Relaxed structures from a DFT study of HexSH adsorbed on TiN(111), with a full layer of NH in the places of the next N

They can include metastable forms and reference structures, such as a clean host or a free molecule. Learned potentials proposed many of the starting structures, and made any amorphous part.

A slab (C6H33N76O19STi76), relaxed in r2SCAN+rVV10 with the first 76 atoms held:
211
Lattice="13.0203 0 0 -6.5102 11.2759 0 0 0 34" pbc="T T F"
O 1.713 0.198 5
O 6.853 0.791 5
O 11.992 1.385 5
O 4.112 1.978 5
O 9.251 2.572 5
O 1.371 3.165 5
O 6.51 3.759 5
O -1.371 4.352 5
O 3.769 4.946 5
O 8.909 5.539 5
O 1.028 6.133 5
O 6.168 6.726 5
O -1.713 7.319 5
O 3.426 7.913 5
O -4.454 8.506 5
O 0.685 9.1 5
O 5.825 9.693 5
O -2.056 10.287 5
O 3.084 10.88 5
Ti 3.426 0.396 5.95
Ti 8.566 0.989 5.95
Ti 0.685 1.583 5.95
Ti 5.825 2.176 5.95
Ti 10.964 2.769 5.95
Ti 3.084 3.363 5.95
Ti 8.223 3.957 5.95
Ti 0.343 4.55 5.95
Ti 5.482 5.143 5.95
Ti -2.398 5.737 5.95
Ti 2.741 6.33 5.95
Ti 7.881 6.924 5.95
Ti 0 7.517 5.95
Ti 5.14 8.111 5.95
Ti -2.741 8.704 5.95
Ti 2.398 9.298 5.95
Ti -5.482 9.891 5.95
Ti -0.343 10.485 5.95
Ti 4.797 11.078 5.95
N 0 0 7.17
N 5.14 0.594 7.17
N 10.279 1.187 7.17
N 2.398 1.78 7.17
N 7.538 2.374 7.17
N -0.343 2.967 7.17
N 4.797 3.561 7.17
N 9.937 4.154 7.17
N 2.056 4.748 7.17
N 7.195 5.341 7.17
N -0.685 5.935 7.17
N 4.454 6.528 7.17
N -3.426 7.122 7.17
N 1.713 7.715 7.17
N 6.853 8.309 7.17
N -1.028 8.902 7.17
N 4.112 9.495 7.17
N -3.769 10.089 7.17
N 1.371 10.682 7.17
Ti 1.713 0.198 8.389
Ti 6.853 0.791 8.389
Ti 11.992 1.385 8.389
Ti 4.112 1.978 8.389
Ti 9.251 2.572 8.389
Ti 1.371 3.165 8.389
Ti 6.51 3.759 8.389
Ti -1.371 4.352 8.389
Ti 3.769 4.946 8.389
Ti 8.909 5.539 8.389
Ti 1.028 6.133 8.389
Ti 6.168 6.726 8.389
Ti -1.713 7.319 8.389
Ti 3.426 7.913 8.389
Ti -4.454 8.506 8.389
Ti 0.685 9.1 8.389
Ti 5.825 9.693 8.389
Ti -2.056 10.287 8.389
Ti 3.084 10.88 8.389
N 3.427 0.396 9.61
N 8.567 0.989 9.61
N 0.686 1.583 9.61
N 5.825 2.176 9.609
N 10.965 2.77 9.609
N 3.084 3.363 9.61
N 8.225 3.958 9.609
N 0.344 4.549 9.609
N 5.483 5.144 9.609
N -2.398 5.737 9.61
N 2.743 6.33 9.609
N 7.882 6.924 9.609
N 0.001 7.518 9.61
N 5.14 8.111 9.609
N -2.74 8.704 9.61
N 2.399 9.298 9.61
N -5.481 9.891 9.609
N -0.343 10.484 9.61
N 4.797 11.078 9.609
Ti 0.001 0.001 10.829
Ti 5.141 0.592 10.835
Ti 10.281 1.188 10.832
Ti 2.4 1.781 10.83
Ti 7.541 2.377 10.825
Ti -0.34 2.967 10.832
Ti 4.797 3.563 10.829
Ti 9.938 4.155 10.832
Ti 2.056 4.75 10.833
Ti 7.197 5.341 10.833
Ti -0.683 5.932 10.829
Ti 4.457 6.528 10.83
Ti -3.425 7.121 10.83
Ti 1.717 7.715 10.831
Ti 6.855 8.308 10.828
Ti -1.027 8.902 10.837
Ti 4.115 9.496 10.832
Ti -3.764 10.089 10.835
Ti 1.373 10.681 10.831
N 1.715 0.2 12.049
N 6.853 0.79 12.046
N 4.109 1.978 12.048
N 9.251 2.574 12.048
N 6.512 3.76 12.047
N 1.029 6.131 12.049
N -1.715 7.318 12.049
N -4.453 8.504 12.049
N 5.824 9.694 12.048
N 11.993 1.384 12.052
N 1.372 3.164 12.052
N -1.369 4.353 12.051
N 3.771 4.945 12.05
N 8.91 5.54 12.052
N 6.168 6.726 12.05
N 3.427 7.914 12.051
N 0.688 9.102 12.052
N -2.055 10.286 12.061
N 3.085 10.879 12.051
Ti 3.427 0.394 13.293
Ti 8.563 0.994 13.272
Ti 0.686 1.582 13.286
Ti 5.828 2.182 13.268
Ti 10.967 2.773 13.281
Ti 3.086 3.36 13.284
Ti 8.227 3.958 13.284
Ti 0.345 4.55 13.284
Ti 5.484 5.144 13.284
Ti -2.395 5.741 13.285
Ti 2.746 6.328 13.281
Ti 7.883 6.926 13.284
Ti 0.009 7.51 13.266
Ti 5.142 8.109 13.279
Ti -2.743 8.707 13.29
Ti 2.397 9.299 13.292
Ti -5.488 9.89 13.268
Ti -0.348 10.483 13.297
Ti 4.796 11.08 13.289
N 5.145 0.604 14.348
N 10.276 1.188 14.342
N 1.369 10.687 14.35
N 2.4 1.779 14.36
N 7.539 2.372 14.352
N -0.343 2.968 14.355
N 4.8 3.559 14.352
N 9.939 4.153 14.356
N 2.058 4.747 14.354
N 7.197 5.341 14.354
N -0.682 5.938 14.355
N 4.455 6.528 14.355
N -3.424 7.123 14.361
N 1.713 7.714 14.355
N 6.854 8.31 14.352
N -1.027 8.898 14.359
N 4.112 9.496 14.357
N -3.777 10.089 14.353
N 6.51 11.274 14.354
H 5.181 0.692 15.359
H 10.255 1.208 15.353
H 2.408 1.774 15.375
H 7.519 2.378 15.366
H -0.342 2.958 15.37
H 4.806 3.546 15.367
H 9.944 4.153 15.371
H 2.065 4.739 15.368
H 7.199 5.339 15.369
H -0.674 5.922 15.37
H 4.462 6.525 15.369
H -3.431 7.125 15.375
H 1.736 7.685 15.369
H 6.86 8.313 15.367
H -0.955 8.719 15.354
H 4.144 9.469 15.371
H -3.868 10.056 15.363
H 1.366 10.741 15.361
H -6.472 11.249 15.368
H -1.91 10.179 16.254
H 0.673 9.397 16.79
H 2.922 10.787 16.818
H 11.592 0.982 16.885
H 9.254 1.962 17.086
H 7.145 0.519 17.281
S -2.089 10.607 17.521
C 11.218 1.428 17.811
H 11.575 2.46 17.848
C 0.591 9.715 17.837
C 2.649 11.211 17.794
C 9.697 1.358 17.889
C 1.139 11.129 17.991
H -1.161 8.492 18.194
C -0.845 9.53 18.312
H 1.214 9.022 18.416
H 3.148 10.585 18.546
H 11.676 0.887 18.643
H 9.357 1.811 18.827
H 7.395 0.234 18.988
H -0.926 9.773 19.374

A slab (C6H33N76O19STi76), relaxed in r2SCAN+rVV10 with the first 76 atoms held:
211
Lattice="13.0203 0 0 -6.5102 11.2759 0 0 0 34" pbc="T T F"
O 1.713 0.198 5
O 6.853 0.791 5
O 11.992 1.385 5
O 4.112 1.978 5
O 9.251 2.572 5
O 1.371 3.165 5
O 6.51 3.759 5
O -1.371 4.352 5
O 3.769 4.946 5
O 8.909 5.539 5
O 1.028 6.133 5
O 6.168 6.726 5
O -1.713 7.319 5
O 3.426 7.913 5
O -4.454 8.506 5
O 0.685 9.1 5
O 5.825 9.693 5
O -2.056 10.287 5
O 3.084 10.88 5
Ti 3.426 0.396 5.95
Ti 8.566 0.989 5.95
Ti 0.685 1.583 5.95
Ti 5.825 2.176 5.95
Ti 10.964 2.769 5.95
Ti 3.084 3.363 5.95
Ti 8.223 3.957 5.95
Ti 0.343 4.55 5.95
Ti 5.482 5.143 5.95
Ti -2.398 5.737 5.95
Ti 2.741 6.33 5.95
Ti 7.881 6.924 5.95
Ti 0 7.517 5.95
Ti 5.14 8.111 5.95
Ti -2.741 8.704 5.95
Ti 2.398 9.298 5.95
Ti -5.482 9.891 5.95
Ti -0.343 10.485 5.95
Ti 4.797 11.078 5.95
N 0 0 7.17
N 5.14 0.594 7.17
N 10.279 1.187 7.17
N 2.398 1.78 7.17
N 7.538 2.374 7.17
N -0.343 2.967 7.17
N 4.797 3.561 7.17
N 9.937 4.154 7.17
N 2.056 4.748 7.17
N 7.195 5.341 7.17
N -0.685 5.935 7.17
N 4.454 6.528 7.17
N -3.426 7.122 7.17
N 1.713 7.715 7.17
N 6.853 8.309 7.17
N -1.028 8.902 7.17
N 4.112 9.495 7.17
N -3.769 10.089 7.17
N 1.371 10.682 7.17
Ti 1.713 0.198 8.389
Ti 6.853 0.791 8.389
Ti 11.992 1.385 8.389
Ti 4.112 1.978 8.389
Ti 9.251 2.572 8.389
Ti 1.371 3.165 8.389
Ti 6.51 3.759 8.389
Ti -1.371 4.352 8.389
Ti 3.769 4.946 8.389
Ti 8.909 5.539 8.389
Ti 1.028 6.133 8.389
Ti 6.168 6.726 8.389
Ti -1.713 7.319 8.389
Ti 3.426 7.913 8.389
Ti -4.454 8.506 8.389
Ti 0.685 9.1 8.389
Ti 5.825 9.693 8.389
Ti -2.056 10.287 8.389
Ti 3.084 10.88 8.389
N 3.427 0.396 9.61
N 8.567 0.989 9.609
N 0.686 1.582 9.608
N 5.826 2.177 9.61
N 10.966 2.77 9.609
N 3.086 3.363 9.609
N 8.224 3.957 9.609
N 0.343 4.551 9.61
N 5.483 5.143 9.61
N -2.397 5.737 9.61
N 2.741 6.331 9.61
N 7.882 6.923 9.609
N 0.001 7.517 9.611
N 5.14 8.111 9.609
N -2.739 8.704 9.61
N 2.399 9.296 9.61
N -5.482 9.891 9.608
N -0.342 10.484 9.61
N 4.798 11.078 9.609
Ti 0.003 -0.001 10.832
Ti 5.142 0.595 10.83
Ti 10.285 1.187 10.828
Ti 2.398 1.782 10.832
Ti 7.539 2.373 10.833
Ti -0.339 2.965 10.828
Ti 4.799 3.562 10.833
Ti 9.94 4.153 10.829
Ti 2.06 4.746 10.828
Ti 7.197 5.34 10.83
Ti -0.684 5.937 10.837
Ti 4.458 6.529 10.832
Ti -3.423 7.12 10.833
Ti 1.715 7.714 10.836
Ti 6.856 8.309 10.829
Ti -1.025 8.9 10.838
Ti 4.114 9.496 10.83
Ti -3.769 10.091 10.826
Ti 1.374 10.682 10.831
N 6.853 0.792 12.05
N 9.256 2.574 12.047
N 1.372 3.163 12.048
N -1.372 4.351 12.048
N 3.77 4.944 12.05
N 8.911 5.537 12.049
N 6.167 6.725 12.049
N -4.455 8.508 12.046
N -2.056 10.289 12.046
N 3.089 10.879 12.046
N 1.715 0.196 12.051
N 11.994 1.385 12.05
N 4.115 1.977 12.051
N 6.511 3.758 12.053
N 1.028 6.135 12.053
N -1.709 7.317 12.06
N 3.429 7.912 12.051
N 0.686 9.096 12.057
N 5.825 9.693 12.05
Ti 3.427 0.391 13.282
Ti 8.575 0.993 13.267
Ti 0.686 1.582 13.283
Ti 5.831 2.175 13.294
Ti 10.968 2.773 13.285
Ti 3.086 3.359 13.281
Ti 8.227 3.962 13.282
Ti 0.35 4.544 13.265
Ti 5.485 5.141 13.285
Ti -2.4 5.742 13.292
Ti 2.744 6.323 13.28
Ti 7.874 6.924 13.273
Ti -0.001 7.519 13.315
Ti 5.139 8.11 13.284
Ti -2.746 8.702 13.272
Ti 2.4 9.293 13.281
Ti -5.481 9.89 13.284
Ti -0.332 10.492 13.28
Ti 4.798 11.078 13.284
N 7.547 2.372 14.348
N -1.031 8.912 14.349
N 1.379 10.686 14.343
N 0.001 -0.001 14.354
N 5.142 0.588 14.355
N 10.279 1.187 14.353
N 2.401 1.778 14.354
N -0.34 2.97 14.353
N 4.797 3.558 14.356
N 9.939 4.155 14.359
N 2.057 4.744 14.352
N 7.197 5.342 14.354
N -0.681 5.928 14.36
N 4.455 6.526 14.355
N -3.432 7.123 14.351
N 1.718 7.712 14.362
N 6.854 8.307 14.354
N 4.111 9.495 14.356
N -3.765 10.085 14.357
H -1.131 9.043 15.349
H 5.113 0.589 15.369
H 10.286 1.191 15.368
H 2.398 1.773 15.368
H 7.622 2.359 15.359
H -0.335 2.966 15.368
H 4.779 3.572 15.37
H 9.946 4.163 15.374
H 2.056 4.731 15.366
H 7.208 5.351 15.369
H -0.637 5.755 15.359
H 4.465 6.522 15.37
H -3.514 7.142 15.362
H 1.764 7.683 15.375
H 6.863 8.303 15.368
H 4.124 9.495 15.371
H -3.765 10.065 15.372
H 1.457 10.711 15.352
H -6.503 11.273 15.369
H -1.411 7.31 16.231
H 0.563 9.249 16.519
H 6.852 0.609 16.659
H 6.436 3.189 16.789
H 4.656 1.518 17.388
H -1.476 10.287 17.399
S -1.666 7.345 17.556
C 0.415 9.283 17.604
C 6.538 0.524 17.708
C 6.128 3.032 17.826
H 0.718 7.148 17.811
C 5.545 1.639 18.022
H 1.401 9.492 18.041
C -0.545 10.411 17.963
H 5.402 3.811 18.073
C -0.013 7.906 18.097
H 7.443 0.664 18.312
H 7.004 3.184 18.46
H -0.825 10.325 19.021
H 5.195 1.526 19.055
H -0.081 7.898 19.188

A slab (C6H33N76O19STi76), relaxed in r2SCAN+rVV10 with the first 76 atoms held:
211
Lattice="13.0203 0 0 -6.5102 11.2759 0 0 0 34" pbc="T T F"
O 1.713 0.198 5
O 6.853 0.791 5
O 11.992 1.385 5
O 4.112 1.978 5
O 9.251 2.572 5
O 1.371 3.165 5
O 6.51 3.759 5
O -1.371 4.352 5
O 3.769 4.946 5
O 8.909 5.539 5
O 1.028 6.133 5
O 6.168 6.726 5
O -1.713 7.319 5
O 3.426 7.913 5
O -4.454 8.506 5
O 0.685 9.1 5
O 5.825 9.693 5
O -2.056 10.287 5
O 3.084 10.88 5
Ti 3.426 0.396 5.95
Ti 8.566 0.989 5.95
Ti 0.685 1.583 5.95
Ti 5.825 2.176 5.95
Ti 10.964 2.769 5.95
Ti 3.084 3.363 5.95
Ti 8.223 3.957 5.95
Ti 0.343 4.55 5.95
Ti 5.482 5.143 5.95
Ti -2.398 5.737 5.95
Ti 2.741 6.33 5.95
Ti 7.881 6.924 5.95
Ti 0 7.517 5.95
Ti 5.14 8.111 5.95
Ti -2.741 8.704 5.95
Ti 2.398 9.298 5.95
Ti -5.482 9.891 5.95
Ti -0.343 10.485 5.95
Ti 4.797 11.078 5.95
N 0 0 7.17
N 5.14 0.594 7.17
N 10.279 1.187 7.17
N 2.398 1.78 7.17
N 7.538 2.374 7.17
N -0.343 2.967 7.17
N 4.797 3.561 7.17
N 9.937 4.154 7.17
N 2.056 4.748 7.17
N 7.195 5.341 7.17
N -0.685 5.935 7.17
N 4.454 6.528 7.17
N -3.426 7.122 7.17
N 1.713 7.715 7.17
N 6.853 8.309 7.17
N -1.028 8.902 7.17
N 4.112 9.495 7.17
N -3.769 10.089 7.17
N 1.371 10.682 7.17
Ti 1.713 0.198 8.389
Ti 6.853 0.791 8.389
Ti 11.992 1.385 8.389
Ti 4.112 1.978 8.389
Ti 9.251 2.572 8.389
Ti 1.371 3.165 8.389
Ti 6.51 3.759 8.389
Ti -1.371 4.352 8.389
Ti 3.769 4.946 8.389
Ti 8.909 5.539 8.389
Ti 1.028 6.133 8.389
Ti 6.168 6.726 8.389
Ti -1.713 7.319 8.389
Ti 3.426 7.913 8.389
Ti -4.454 8.506 8.389
Ti 0.685 9.1 8.389
Ti 5.825 9.693 8.389
Ti -2.056 10.287 8.389
Ti 3.084 10.88 8.389
N 3.427 0.395 9.61
N 8.567 0.99 9.609
N 0.686 1.582 9.609
N 5.826 2.176 9.609
N 10.965 2.769 9.61
N 3.085 3.363 9.609
N 8.224 3.957 9.61
N 0.342 4.55 9.609
N 5.482 5.144 9.609
N -2.398 5.737 9.61
N 2.742 6.331 9.61
N 7.882 6.924 9.61
N 0 7.517 9.61
N 5.14 8.111 9.609
N -2.74 8.704 9.611
N 2.399 9.297 9.61
N -5.481 9.891 9.61
N -0.342 10.484 9.61
N 4.797 11.078 9.609
Ti 0.002 -0.001 10.831
Ti 5.141 0.595 10.829
Ti 10.281 1.188 10.833
Ti 2.399 1.782 10.832
Ti 7.539 2.372 10.832
Ti -0.342 2.964 10.828
Ti 4.799 3.561 10.83
Ti 9.938 4.153 10.829
Ti 2.058 4.747 10.829
Ti 7.197 5.341 10.83
Ti -0.684 5.936 10.836
Ti 4.458 6.529 10.832
Ti -3.423 7.122 10.835
Ti 1.716 7.715 10.832
Ti 6.853 8.31 10.829
Ti -1.027 8.9 10.835
Ti 4.113 9.497 10.831
Ti -3.767 10.089 10.831
Ti 1.374 10.684 10.829
N 6.855 0.792 12.049
N 4.113 1.977 12.05
N 1.371 3.163 12.047
N -1.373 4.35 12.047
N 3.769 4.945 12.049
N 8.909 5.537 12.049
N 1.029 6.134 12.05
N 6.167 6.726 12.05
N 0.688 9.098 12.049
N -2.057 10.287 12.05
N 1.714 0.197 12.051
N 11.993 1.385 12.051
N 9.252 2.572 12.052
N 6.51 3.759 12.05
N -1.713 7.32 12.059
N 3.425 7.914 12.051
N -4.453 8.508 12.05
N 5.825 9.694 12.05
N 3.084 10.88 12.052
Ti 3.429 0.394 13.285
Ti 8.568 0.99 13.285
Ti 0.687 1.582 13.283
Ti 5.826 2.177 13.284
Ti 10.967 2.773 13.286
Ti 3.088 3.361 13.277
Ti 8.224 3.958 13.282
Ti 0.349 4.542 13.264
Ti 5.482 5.143 13.285
Ti -2.404 5.74 13.287
Ti 2.736 6.329 13.283
Ti 7.873 6.925 13.275
Ti -0.003 7.516 13.295
Ti 5.139 8.112 13.283
Ti -2.739 8.703 13.295
Ti 2.397 9.298 13.287
Ti -5.48 9.891 13.285
Ti -0.339 10.491 13.269
Ti 4.799 11.08 13.282
N -0.688 5.929 14.348
N 4.451 6.527 14.346
N 0 0 14.355
N 5.142 0.593 14.352
N 10.281 1.187 14.355
N 2.4 1.781 14.353
N 7.539 2.374 14.354
N -0.34 2.971 14.356
N 4.796 3.561 14.356
N 9.937 4.156 14.359
N 2.054 4.745 14.351
N 7.195 5.342 14.354
N -3.434 7.12 14.354
N 1.712 7.713 14.361
N 6.852 8.308 14.354
N -1.024 8.91 14.351
N 4.113 9.495 14.353
N -3.768 10.089 14.36
N 1.369 10.682 14.354
H -0.634 5.777 15.347
H 5.15 0.583 15.367
H 10.284 1.183 15.369
H 2.408 1.776 15.368
H 7.54 2.373 15.369
H -0.33 2.958 15.37
H 4.8 3.56 15.37
H 9.927 4.155 15.374
H 2.074 4.697 15.364
H 7.209 5.339 15.369
H 4.436 6.536 15.359
H -3.515 7.111 15.366
H 1.711 7.718 15.376
H 6.859 8.307 15.369
H -0.946 8.998 15.359
H 4.131 9.509 15.368
H -3.76 10.08 15.374
H 1.364 10.68 15.369
H -6.505 11.271 15.369
H -1.575 7.203 16.281
H 0.603 5.596 16.847
H 3.047 6.126 16.907
H 5.625 6.801 16.942
H 3.73 8.457 17.244
S -1.656 7.599 17.568
H 1.277 7.845 17.584
C 0.558 5.847 17.913
C 2.985 6.563 17.913
C 5.427 7.293 17.898
C 3.97 7.721 18.02
H 6.104 8.146 17.972
H -1.516 5.26 18.105
C 1.543 6.973 18.193
C -0.884 6.124 18.318
H 0.878 4.944 18.449
H 3.278 5.767 18.609
H 5.695 6.588 18.689
H 3.821 8.232 18.979
H 1.449 7.296 19.237
H -0.948 6.313 19.392

A slab (C6H33N76O19STi76), relaxed in rev-vdW-DF2 with the first 76 atoms held:
211
Lattice="13.0385 0 0 -6.5193 11.2917 0 0 0 34.0476" pbc="T T F"
O 1.715 0.198 5.007
O 6.863 0.792 5.007
O 12.009 1.387 5.007
O 4.118 1.981 5.007
O 9.264 2.576 5.007
O 1.373 3.169 5.007
O 6.519 3.764 5.007
O -1.373 4.358 5.007
O 3.774 4.953 5.007
O 8.921 5.547 5.007
O 1.029 6.142 5.007
O 6.177 6.735 5.007
O -1.715 7.329 5.007
O 3.431 7.924 5.007
O -4.46 8.518 5.007
O 0.686 9.113 5.007
O 5.833 9.707 5.007
O -2.059 10.301 5.007
O 3.088 10.895 5.007
Ti 3.431 0.397 5.958
Ti 8.578 0.99 5.958
Ti 0.686 1.585 5.958
Ti 5.833 2.179 5.958
Ti 10.979 2.773 5.958
Ti 3.088 3.368 5.958
Ti 8.234 3.962 5.958
Ti 0.344 4.556 5.958
Ti 5.49 5.15 5.958
Ti -2.401 5.745 5.958
Ti 2.745 6.339 5.958
Ti 7.892 6.934 5.958
Ti 0 7.527 5.958
Ti 5.147 8.122 5.958
Ti -2.745 8.716 5.958
Ti 2.401 9.311 5.958
Ti -5.49 9.905 5.958
Ti -0.344 10.5 5.958
Ti 4.804 11.094 5.958
N 0 0 7.18
N 5.147 0.595 7.18
N 10.293 1.189 7.18
N 2.401 1.782 7.18
N 7.549 2.377 7.18
N -0.344 2.971 7.18
N 4.804 3.566 7.18
N 9.951 4.16 7.18
N 2.059 4.755 7.18
N 7.205 5.348 7.18
N -0.686 5.943 7.18
N 4.46 6.537 7.18
N -3.431 7.132 7.18
N 1.715 7.726 7.18
N 6.863 8.321 7.18
N -1.029 8.915 7.18
N 4.118 9.508 7.18
N -3.774 10.103 7.18
N 1.373 10.697 7.18
Ti 1.715 0.198 8.401
Ti 6.863 0.792 8.401
Ti 12.009 1.387 8.401
Ti 4.118 1.981 8.401
Ti 9.264 2.576 8.401
Ti 1.373 3.169 8.401
Ti 6.519 3.764 8.401
Ti -1.373 4.358 8.401
Ti 3.774 4.953 8.401
Ti 8.921 5.547 8.401
Ti 1.029 6.142 8.401
Ti 6.177 6.735 8.401
Ti -1.715 7.329 8.401
Ti 3.431 7.924 8.401
Ti -4.46 8.518 8.401
Ti 0.686 9.113 8.401
Ti 5.833 9.707 8.401
Ti -2.059 10.301 8.401
Ti 3.088 10.895 8.401
N 3.431 0.396 9.623
N 8.578 0.99 9.623
N 0.687 1.585 9.623
N 5.833 2.179 9.623
N 10.98 2.774 9.622
N 3.088 3.368 9.623
N 8.236 3.963 9.622
N 0.344 4.556 9.622
N 5.49 5.151 9.622
N -2.401 5.745 9.623
N 2.746 6.339 9.622
N 7.893 6.934 9.623
N 0 7.529 9.623
N 5.147 8.122 9.622
N -2.744 8.717 9.623
N 2.402 9.311 9.623
N -5.489 9.905 9.623
N -0.344 10.499 9.623
N 4.803 11.094 9.622
Ti 0 0.001 10.845
Ti 10.295 1.189 10.848
Ti 2.403 1.784 10.847
Ti 7.55 2.381 10.842
Ti -0.341 2.971 10.848
Ti 4.804 3.568 10.845
Ti 9.952 4.161 10.848
Ti 2.058 4.757 10.849
Ti 7.206 5.349 10.849
Ti -0.685 5.941 10.845
Ti 4.462 6.537 10.847
Ti -3.43 7.131 10.847
Ti 1.718 7.726 10.847
Ti 6.863 8.319 10.845
Ti 4.12 9.509 10.848
Ti 1.374 10.696 10.847
Ti 5.147 0.593 10.851
Ti -1.029 8.915 10.852
Ti -3.771 10.103 10.851
N 1.716 0.2 12.065
N 6.862 0.791 12.063
N 12.01 1.386 12.067
N 4.115 1.981 12.065
N 9.264 2.578 12.064
N 1.373 3.168 12.067
N 6.521 3.766 12.064
N -1.372 4.359 12.067
N 3.775 4.952 12.067
N 8.922 5.548 12.068
N 1.03 6.14 12.065
N 6.176 6.736 12.067
N -1.718 7.328 12.065
N 3.431 7.924 12.067
N -4.46 8.516 12.065
N 0.688 9.115 12.067
N 5.831 9.707 12.064
N -2.059 10.3 12.076
N 3.088 10.894 12.067
Ti 3.431 0.395 13.308
Ti 8.574 0.994 13.29
Ti 0.686 1.584 13.301
Ti 5.835 2.185 13.285
Ti 10.982 2.777 13.296
Ti 3.09 3.365 13.3
Ti 8.238 3.964 13.3
Ti 0.346 4.556 13.299
Ti 5.491 5.151 13.299
Ti -2.399 5.749 13.3
Ti 2.749 6.337 13.297
Ti 7.893 6.936 13.299
Ti 0.009 7.52 13.282
Ti 5.148 8.12 13.296
Ti -2.747 8.719 13.306
Ti 2.4 9.312 13.305
Ti -5.497 9.904 13.283
Ti -0.349 10.498 13.311
Ti 4.802 11.095 13.303
N 5.151 0.604 14.373
N 10.29 1.19 14.368
N 2.403 1.781 14.386
N 7.549 2.376 14.379
N -0.344 2.972 14.381
N 4.806 3.564 14.379
N 9.952 4.159 14.382
N 2.06 4.754 14.38
N 7.207 5.348 14.381
N -0.684 5.946 14.382
N 4.461 6.537 14.381
N -3.429 7.134 14.387
N 1.714 7.725 14.381
N 6.862 8.322 14.379
N -1.029 8.912 14.383
N 4.117 9.509 14.383
N -3.784 10.103 14.378
N 1.37 10.701 14.377
N 6.518 11.289 14.38
H 5.182 0.682 15.394
H 10.277 1.21 15.389
H 2.409 1.779 15.41
H 7.531 2.382 15.403
H -0.342 2.967 15.405
H 4.811 3.553 15.403
H 9.957 4.162 15.406
H 2.066 4.747 15.404
H 7.208 5.347 15.405
H -0.675 5.932 15.406
H 4.467 6.534 15.405
H -3.437 7.131 15.411
H 1.735 7.701 15.405
H 6.868 8.326 15.402
H -0.955 8.748 15.391
H 4.142 9.488 15.406
H -3.882 10.073 15.397
H 1.367 10.738 15.398
H -6.487 11.269 15.403
H -1.96 10.181 16.329
H 0.608 9.406 16.924
H 2.876 10.76 16.933
H 11.594 0.893 16.978
H 9.27 1.939 17.193
H 7.121 0.535 17.4
S -2.149 10.676 17.582
C 11.234 1.355 17.912
H 11.619 2.386 17.942
C 2.614 11.199 17.915
C 9.708 1.322 18
C 0.517 9.743 17.973
C 1.098 11.15 18.117
H -1.268 8.553 18.339
C -0.932 9.597 18.433
H 1.123 9.037 18.574
H 11.689 0.803 18.749
H 3.104 10.561 18.674
H 9.383 1.789 18.946
H 7.374 0.252 19.121
H -1.027 9.875 19.494
